Relaxed surfaces of GaFe3Co4 (R-3m)

Miller indices refer to the conventional cell with roughly a = 4.0 Å, c = 19.7 Å. A slab's termination, or an adsorbate's site, needn't be the most stable one. Unless it was free, the lattice is the bulk crystal's, which may come from another functional.

A (0001) slab (8 Co, 6 Fe and 2 Ga atoms, net moment 30.2 μB), relaxed in r2SCAN with the first 6 atoms held:
16
Lattice="4.0128 0 0 -2.0064 3.4752 0 0 0 26.4099" pbc="T T F"
Co 0 2.317 11.13
Fe 0 0 12.018
Co 2.006 1.158 12.771
Ga 0 2.317 13.639
Co 0 0 14.507
Fe 2.006 1.158 15.26
Ga 0 0 7.173
Co 2.006 1.158 8.018
Fe 0 2.317 8.59
Co 0 0 9.617
Fe 2.006 1.158 10.354
Co 0 2.317 16.145
Fe 0 0 16.942
Co 2.006 1.158 17.774
Fe 0 2.317 18.499
Co 0 0 19.249

A (0001) slab (16 Co, 12 Fe and 4 Ga atoms, net moment 60.9 μB), relaxed in r2SCAN:
32
Lattice="4.0128 0 0 0 6.9504 0 0 0 27.2781" pbc="T T F"
Ga 0 6.942 7.155
Co 2.006 1.177 7.982
Co 0 4.615 8.032
Fe 0 2.284 8.743
Fe 2.006 5.812 8.662
Co 2.006 3.484 9.485
Co 0 6.942 9.621
Fe 2.006 1.167 10.345
Fe 0 4.624 10.343
Co 0 2.318 11.138
Co 2.006 5.792 11.123
Fe 2.006 3.48 12.005
Fe 0 6.945 12.033
Co 2.006 1.164 12.768
Co 0 4.63 12.776
Ga 0 2.316 13.647
Ga 2.006 5.793 13.631
Co 2.006 3.479 14.502
Co 0 6.945 14.51
Fe 2.006 1.164 15.245
Fe 0 4.629 15.273
Co 2.006 5.791 16.14
Co 0 2.317 16.155
Fe 2.006 3.485 16.935
Fe 0 6.942 16.933
Co 2.006 1.167 17.657
Co 0 4.625 17.793
Fe 2.006 5.825 18.535
Fe 0 2.297 18.617
Co 2.006 3.493 19.247
Co 0 6.931 19.296
Ga 2.006 1.167 20.123

A (01-18) slab (24 Co, 18 Fe and 6 Ga atoms, net moment 91.1 μB), relaxed in r2SCAN:
48
Lattice="4.0128 0 0 0 11.3593 0 0 0 24.2653" pbc="T T F"
Ga 2.006 8.542 6.985
Fe 2.006 0.01 7.137
Fe 2.006 2.85 7.119
Co 0 4.246 7.128
Co 0 7.124 7.137
Co 0 1.441 7.181
Fe 2.006 5.729 7.184
Co 0 9.978 7.185
Fe 0 0.018 9.103
Co 2.006 1.414 9.078
Fe 0 2.876 9.115
Co 2.006 4.259 9.077
Ga 0 5.709 9.136
Fe 0 8.533 9.111
Co 2.006 9.979 9.147
Co 2.006 7.164 9.152
Fe 2.006 0.046 11.144
Co 0 1.423 11.09
Ga 2.006 2.868 11.129
Fe 2.006 5.697 11.112
Fe 2.006 8.554 11.129
Co 0 9.949 11.097
Co 0 4.315 11.164
Co 0 7.158 11.172
Ga 0 0.041 13.137
Fe 0 2.864 13.121
Fe 0 5.715 13.136
Co 2.006 7.111 13.093
Co 2.006 9.954 13.101
Co 2.006 1.486 13.176
Co 2.006 4.32 13.169
Fe 0 8.572 13.153
Co 0 4.29 15.118
Co 0 7.105 15.113
Ga 2.006 8.56 15.13
Fe 2.006 0.033 15.15
Co 0 1.496 15.188
Fe 2.006 2.892 15.162
Fe 2.006 5.736 15.155
Co 0 10.01 15.188
Fe 0 0.06 17.146
Co 2.006 1.469 17.084
Fe 0 2.899 17.129
Co 2.006 4.291 17.08
Co 2.006 7.145 17.128
Fe 0 8.54 17.081
Co 2.006 10.023 17.137
Ga 0 5.727 17.281

A (11-20) slab (24 Co, 18 Fe and 6 Ga atoms, net moment 90.8 μB), relaxed in r2SCAN:
48
Lattice="6.9504 0 0 2.3168 6.569 0 0 0 24.1721" pbc="T T F"
Ga 0 0 6.97
Co 4.627 0.885 7.102
Fe 2.336 1.641 7.12
Co 6.934 2.501 7.139
Fe 4.634 3.285 7.08
Co 2.333 4.068 7.139
Fe 6.931 4.928 7.12
Co 4.64 5.684 7.102
Ga 3.475 0 9.086
Co 1.153 0.86 9.076
Fe 5.793 1.62 9.068
Co 3.477 2.505 9.082
Fe 1.158 3.285 9.066
Co 5.791 4.064 9.082
Fe 3.474 4.949 9.068
Co 8.114 5.709 9.076
Ga 0 0 11.084
Co 4.632 0.867 11.087
Fe 2.313 1.622 11.084
Co 6.95 2.51 11.085
Fe 4.634 3.285 11.09
Co 2.317 4.059 11.085
Fe 6.954 4.947 11.084
Co 4.635 5.702 11.087
Ga 3.475 0 13.088
Co 1.157 0.867 13.085
Fe 5.789 1.622 13.088
Co 3.475 2.51 13.087
Fe 1.158 3.285 13.083
Co 5.792 4.059 13.087
Fe 3.479 4.947 13.088
Co 8.111 5.702 13.085
Ga 0 0 15.086
Co 4.628 0.86 15.096
Fe 2.318 1.62 15.104
Co 6.952 2.505 15.09
Fe 4.634 3.285 15.106
Co 2.315 4.064 15.09
Fe 6.949 4.949 15.104
Co 4.639 5.709 15.096
Co 3.459 2.501 17.033
Co 5.809 4.068 17.033
Co 1.152 0.885 17.07
Fe 5.811 1.641 17.052
Fe 1.158 3.285 17.092
Fe 3.456 4.928 17.052
Co 8.115 5.684 17.07
Ga 3.475 0 17.202

A (01-15) slab (32 Co, 24 Fe and 8 Ga atoms, net moment 122.6 μB), relaxed in r2SCAN:
64
Lattice="4.0128 0 0 0 17.5157 0 0 0 24.5667" pbc="T T F"
Fe 0 7.379 7.213
Co 2.006 6.006 7.522
Co 0 14.735 7.515
Fe 0 4.606 7.78
Fe 2.006 13.305 7.827
Co 2.006 3.283 8.132
Ga 2.006 10.543 8.226
Co 0 11.985 8.159
Ga 0 1.832 8.258
Co 2.006 0.473 8.703
Co 0 9.24 8.711
Fe 2.006 7.916 8.969
Fe 0 16.645 9.081
Co 0 6.437 9.342
Co 2.006 15.207 9.258
Fe 2.006 5.079 9.691
Fe 0 13.852 9.661
Co 0 3.722 10.038
Co 2.006 12.486 10.042
Fe 2.006 2.293 10.314
Fe 0 11.074 10.344
Co 0 0.982 10.678
Co 2.006 9.752 10.673
Ga 0 8.329 10.985
Ga 2.006 17.075 10.971
Co 2.006 6.908 11.27
Co 0 15.667 11.277
Fe 2.006 14.332 11.629
Fe 0 5.574 11.66
Co 2.006 4.139 11.929
Co 0 12.911 11.931
Fe 0 2.795 12.275
Fe 2.006 11.551 12.292
Co 2.006 1.435 12.636
Co 0 10.208 12.638
Fe 0 0.014 12.937
Fe 2.006 8.772 12.907
Co 0 7.438 13.297
Co 2.006 16.195 13.29
Ga 2.006 6.017 13.582
Ga 0 14.787 13.596
Co 0 4.595 13.894
Co 2.006 13.365 13.889
Fe 2.006 3.272 14.223
Fe 0 12.054 14.253
Co 0 1.86 14.524
Co 2.006 10.624 14.529
Fe 2.006 0.494 14.905
Fe 0 9.267 14.876
Co 2.006 7.909 15.224
Co 0 16.655 15.308
Fe 2.006 15.217 15.486
Fe 0 6.43 15.597
Co 2.006 5.107 15.856
Co 0 13.873 15.864
Ga 0 3.803 16.341
Ga 2.006 12.514 16.309
Co 2.006 2.361 16.408
Co 0 11.064 16.435
Fe 0 1.041 16.739
Fe 2.006 9.741 16.787
Co 0 8.341 17.044
Co 2.006 17.127 17.052
Fe 2.006 6.967 17.354

A (11-23) slab (48 Co, 36 Fe and 12 Ga atoms, net moment 184.8 μB), relaxed in r2SCAN:
96
Lattice="6.9656 0 0 2.3118 13.7073 0 0 0 25.6534" pbc="T T F"
Ga 2.314 13.595 7.153
Co 1.182 2.022 7.465
Co 2.295 8.802 7.459
Fe 2.315 4.215 7.622
Fe 3.432 11.124 7.637
Co 3.477 6.479 7.872
Co 4.644 13.299 7.887
Fe 3.486 1.723 8.023
Fe 4.607 8.611 8.07
Co 4.523 3.901 8.294
Co 5.662 10.765 8.3
Fe 5.78 6.098 8.532
Fe 6.962 12.952 8.507
Co 5.8 1.396 8.702
Co 6.941 8.238 8.723
Ga 6.917 3.594 8.877
Ga 8.061 10.402 8.908
Co 1.193 5.69 9.177
Co 2.336 12.483 9.285
Fe 1.155 0.954 9.509
Fe 2.284 7.811 9.498
Co 2.336 3.117 9.712
Co 3.486 9.976 9.737
Fe 3.466 5.293 9.927
Fe 4.639 12.131 9.964
Co 3.461 0.59 10.175
Co 4.609 7.447 10.185
Fe 4.667 2.745 10.412
Fe 5.827 9.592 10.418
Co 5.768 4.914 10.636
Co 6.933 11.763 10.646
Ga 5.818 0.212 10.908
Ga 6.979 7.059 10.9
Co 7.003 2.363 11.143
Co 8.162 9.212 11.169
Fe 1.138 4.514 11.358
Fe 2.296 11.348 11.41
Co 2.367 6.647 11.653
Co 3.524 13.494 11.66
Fe 2.321 1.959 11.866
Fe 3.482 8.811 11.878
Co 3.439 4.12 12.075
Co 4.603 10.963 12.11
Fe 4.668 6.258 12.353
Fe 5.828 13.107 12.362
Co 4.604 1.572 12.568
Co 5.764 8.424 12.58
Ga 5.808 3.721 12.819
Ga 6.967 10.571 12.835
Co 7.012 5.868 13.074
Co 8.171 12.72 13.086
Fe 6.947 1.185 13.291
Fe 8.108 8.034 13.3
Co 1.206 3.329 13.544
Co 2.371 10.172 13.579
Fe 2.328 5.482 13.775
Fe 3.488 12.333 13.787
Co 2.286 0.798 13.994
Co 3.443 7.645 14
Fe 3.513 2.944 14.244
Fe 4.672 9.778 14.295
Co 4.614 5.08 14.485
Co 5.772 11.929 14.51
Ga 4.645 0.373 14.746
Ga 5.796 7.233 14.753
Co 5.843 2.529 15.007
Co 7.007 9.378 15.017
Fe 6.949 4.7 15.235
Fe 8.108 11.548 15.242
Co 1.2 6.845 15.468
Co 2.348 13.703 15.478
Fe 1.171 2.161 15.689
Fe 2.343 9 15.727
Co 2.324 4.316 15.916
Co 3.474 11.176 15.941
Fe 4.654 13.338 16.144
Fe 3.526 6.481 16.155
Co 3.474 1.81 16.369
Co 4.617 8.602 16.477
Ga 4.715 3.89 16.746
Ga 5.858 10.698 16.776
Co 5.834 6.054 16.931
Co 6.975 12.896 16.952
Fe 5.813 1.341 17.147
Fe 6.995 8.195 17.122
Co 7.113 3.527 17.354
Co 8.252 10.391 17.359
Fe 1.203 5.681 17.584
Fe 2.324 12.569 17.631
Co 1.166 0.993 17.766
Co 2.333 7.813 17.781
Fe 2.378 3.168 18.016
Fe 3.494 10.077 18.031
Co 3.515 5.491 18.195
Co 4.627 12.27 18.189
Ga 3.496 0.697 18.5

A (1 0 -1 16) slab (36 Co, 27 Fe and 9 Ga atoms, net moment 139.4 μB), relaxed in r2SCAN with the first 32 atoms held:
72
Lattice="4.0128 0 0 0 19.6642 0 0 0 24.628" pbc="T T F"
Co 2.006 4.114 10.529
Co 2.006 18.862 10.528
Fe 2.006 1.633 10.592
Fe 2.006 6.557 10.573
Co 2.006 8.999 10.616
Fe 2.006 11.48 10.553
Co 2.006 13.915 10.617
Ga 2.006 16.389 10.573
Ga 0 0 11.734
Co 0 2.474 11.689
Co 0 7.389 11.69
Fe 0 9.832 11.734
Fe 0 14.755 11.714
Fe 0 4.909 11.753
Co 0 12.275 11.777
Co 0 17.19 11.778
Co 2.006 0.802 12.939
Ga 2.006 3.276 12.894
Co 2.006 5.749 12.85
Fe 2.006 8.185 12.914
Co 2.006 10.665 12.851
Fe 2.006 13.108 12.894
Co 2.006 15.55 12.938
Fe 2.006 18.031 12.875
Fe 0 1.642 14.036
Co 0 9.025 14.011
Co 0 13.941 14.012
Co 0 4.077 14.1
Ga 0 6.551 14.055
Fe 0 11.46 14.075
Fe 0 16.383 14.055
Co 0 18.826 14.099
Fe 0 1.538 7.19
Co 0 4.031 7.231
Co 0 18.685 7.279
Co 2.006 2.427 8.239
Ga 2.006 9.736 8.23
Co 2.006 17.298 8.226
Fe 2.006 19.65 8.242
Fe 2.006 4.868 8.312
Co 2.006 7.284 8.379
Co 2.006 12.164 8.36
Fe 2.006 14.707 8.382
Ga 0 13.144 9.292
Co 0 15.583 9.309
Co 0 0.833 9.383
Fe 0 3.285 9.398
Co 0 5.755 9.378
Fe 0 8.227 9.376
Co 0 10.687 9.417
Fe 0 17.979 9.445
Co 2.006 17.224 15.134
Co 2.006 2.433 15.247
Fe 2.006 4.905 15.173
Co 2.006 12.24 15.207
Fe 2.006 19.647 15.222
Co 2.006 7.342 15.289
Ga 2.006 9.784 15.344
Fe 2.006 14.69 15.326
Fe 0 8.224 16.287
Co 0 10.762 16.278
Co 0 15.613 16.25
Co 0 0.806 16.384
Fe 0 3.243 16.431
Ga 0 13.202 16.405
Fe 0 17.999 16.409
Co 0 5.719 16.462
Fe 2.006 1.684 17.447
Co 2.006 4.142 17.359
Ga 2.006 16.377 17.429
Co 2.006 18.874 17.402
Fe 2.006 6.55 17.46

A (12-38) slab (36 Co, 27 Fe and 9 Ga atoms, net moment 138.7 μB), relaxed in r2SCAN:
72
Lattice="8.0388 0 0 -4.0063 9.8321 0 0 0 23.4565" pbc="T T F"
Ga 2.04 6.456 7.061
Fe 1.992 1.595 7.212
Fe 6.074 1.562 7.182
Co 1.994 4.019 7.179
Fe -2.007 6.468 7.174
Co -2.06 8.937 7.197
Co 2.121 8.897 7.239
Co 6.064 4.065 7.251
Ga 4.041 0.04 8.11
Fe 0.02 0.034 8.191
Co -0.017 2.467 8.218
Co 4.071 2.514 8.209
Fe 3.998 4.934 8.196
Fe 0.047 4.953 8.239
Co -0.007 7.398 8.178
Co 4.064 7.415 8.251
Co 2.015 0.811 9.391
Co 6.065 0.835 9.426
Fe 6.039 3.287 9.42
Co -2.03 5.729 9.392
Fe -1.969 8.208 9.415
Fe 2.019 8.183 9.432
Ga 2.035 3.283 9.455
Co 2.07 5.754 9.453
Co 4.014 9.01 10.547
Fe 0.034 1.648 10.58
Fe 4.026 1.639 10.556
Co -0.019 4.098 10.551
Co 4.08 4.126 10.587
Ga 0.024 6.577 10.551
Fe 4.045 6.565 10.559
Co 0.061 9.048 10.573
Ga 2.029 0.008 11.728
Fe 6.049 0.008 11.728
Co 6.017 2.451 11.699
Fe -1.965 4.931 11.735
Fe 2.018 4.918 11.721
Co -2.017 7.369 11.703
Co 2.07 2.48 11.754
Co 2.075 7.398 11.758
Co -0.009 0.8 12.883
Co 4.077 0.838 12.909
Ga 0.029 3.271 12.906
Fe 4.046 3.284 12.898
Co 4.011 5.723 12.87
Co 0.071 5.75 12.905
Fe 0.019 8.2 12.877
Fe 4.066 8.209 12.9
Fe 2.021 1.64 14.042
Fe 6.072 1.665 14.024
Co 6.022 4.095 14.003
Ga -1.982 6.565 14.002
Fe 2.053 6.561 14.037
Co 2.026 9.013 14.031
Co 2.083 4.119 14.064
Co -1.963 9.037 14.066
Co 4.027 2.433 15.206
Fe 0.005 4.895 15.218
Co 4.021 7.335 15.248
Co 0.07 7.381 15.239
Co 0.06 2.45 15.278
Fe 4.093 4.914 15.26
Ga -3.988 9.808 15.347
Fe 0.032 9.814 15.266
Co 5.971 0.951 16.218
Co 2.027 5.783 16.206
Fe -1.939 8.253 16.245
Co 2.112 0.911 16.26
Fe 2.059 3.38 16.282
Co -1.942 5.829 16.278
Fe 2.018 8.286 16.275
Ga 6.051 3.392 16.395
